Relaxed structures: In2Se3-tet on PtTe2

In the stack, the two sheets are strained by up to about 3% to share a cell.

The stack (In14Pt7Se21Te14), relaxed in r2SCAN+rVV10:
56
Lattice="10.575 0 0 5.2875 9.1582 0 0 0 27.2267" pbc="T T F"
Te 4.534 0.87 7.023
Te 11.334 2.178 7.018
Te 7.55 3.489 7.023
Te 3.775 4.797 7.021
Te 10.573 6.106 7.02
Te 6.794 7.412 7.016
Te 13.598 8.729 7.019
Pt 0.002 0 8.406
Pt 6.798 1.31 8.412
Pt 3.024 2.614 8.408
Pt 9.82 3.922 8.405
Pt 6.039 5.233 8.409
Pt 12.841 6.546 8.404
Pt 9.06 7.848 8.406
Te 2.264 0.433 9.8
Te 9.072 1.738 9.798
Te 5.289 3.056 9.803
Te 12.093 4.365 9.775
Te 8.304 5.661 9.788
Te 4.532 6.987 9.797
Te 11.319 8.288 9.788
Se 0.306 0.168 13.445
Se 4.086 1.477 13.448
Se 7.858 2.788 13.451
Se 11.633 4.091 13.476
Se 4.843 5.396 13.45
Se 8.622 6.718 13.461
Se 12.402 8.016 13.461
In 8.622 0.606 14.718
In 1.821 1.904 14.719
In 5.596 3.219 14.718
In 9.366 4.529 14.722
In 13.156 5.837 14.722
In 6.349 7.147 14.715
In 10.13 8.458 14.72
Se 8.62 0.609 17.227
Se 1.822 1.913 17.228
Se 5.598 3.223 17.228
Se 9.372 4.533 17.232
Se 13.153 5.839 17.231
Se 6.353 7.149 17.225
Se 10.133 8.459 17.229
In 6.354 1.044 18.916
In 10.131 2.352 18.917
In 3.334 3.661 18.917
In 7.11 4.968 18.917
In 10.887 6.278 18.917
In 14.663 7.585 18.917
In 7.866 8.895 18.917
Se 0.31 0.17 20.246
Se 4.087 1.48 20.247
Se 7.864 2.787 20.247
Se 11.641 4.095 20.245
Se 4.843 5.404 20.246
Se 8.619 6.713 20.246
Se 12.396 8.021 20.246
